Ba3Zn3AsP2H3 (R3)

Ba3Zn3AsP2H3 was modelled from BaBePH (P3m1; itself a constructed crystal) by replacing 33.3% of the P by As in an ordered pattern, then replacing Be by Zn.

Structure relaxed by r2SCAN in our DFT code. Also run on that structure: the hybrid HSE06 (VASP). Relaxed separately: PBEsol (our DFT code).

Computing times, on virtual CPUs of a shared AMD EPYC server
Method | k-points | One run
r2SCAN (our DFT code) | 4×4×4 | 41 s on 1 CPU
PBEsol (our DFT code) | 4×4×4 | 26 s on 1 CPU
r2SCAN+D3(BJ) (our DFT code) | 4×4×4 | 81 s on 2 CPUs
PBE0 (VASP) | 2×2×2 | not given
HSE06 (VASP) | 2×2×2 | not given
One run is the wall time to compute the 12-atom cell from scratch, at fixed geometry with those k-points, plus any analysis of its bands, orbitals and charges, which differs between methods.

The formation energy's elemental references include orthorhombic P.

The crystal is trigonal (R3). Its primitive cell in extended XYZ format, in Å:
12
Lattice="4.2591 0 5.055 -2.1296 3.6885 5.055 -2.1296 -3.6885 5.055" pbc="T T T"
H -2.159 -1.222 5.681
H 0.008 2.43 5.681
H 2.151 -1.208 5.681
Zn -2.193 -1.2 7.401
Zn 0.006 2.39 7.401
Zn 2.187 -1.19 7.401
As 0 -2.459 7.818
P 2.13 1.23 7.844
P -2.13 1.23 7.823
Ba -2.106 -3.685 5.077
Ba -0.009 -0.023 5.077
Ba -0.015 0.019 10.132

At 0 K, r2SCAN finds no imaginary vibration at the zone centre.

Property | r2SCAN | HSE06 | PBEsol
Band gap (eV) | 1.59 | 2.07 | 1.11
Formation energy (eV/atom) | −0.851 | n/a | −0.746
Volume per atom (Å³) | 19.85 | n/a | 19.00
Mean static permittivity | 16.0 | n/a | 17.1
Bulk modulus (GPa) | n/a | n/a | 56
Harmonic-mean electron mass (m_e) | 0.209 | n/a | 0.201

In r2SCAN the gap is indirect; the valence edge is mainly P p, H s and As p. PBE0 typically makes a semiconductor's gap 0.5 eV too wide. The hybrid PBE0 in the program VASP disagrees on the band gap, giving 2.73 eV. BLYP in the program Quantum ESPRESSO disagrees on the volume per atom, giving 21.62 Å³.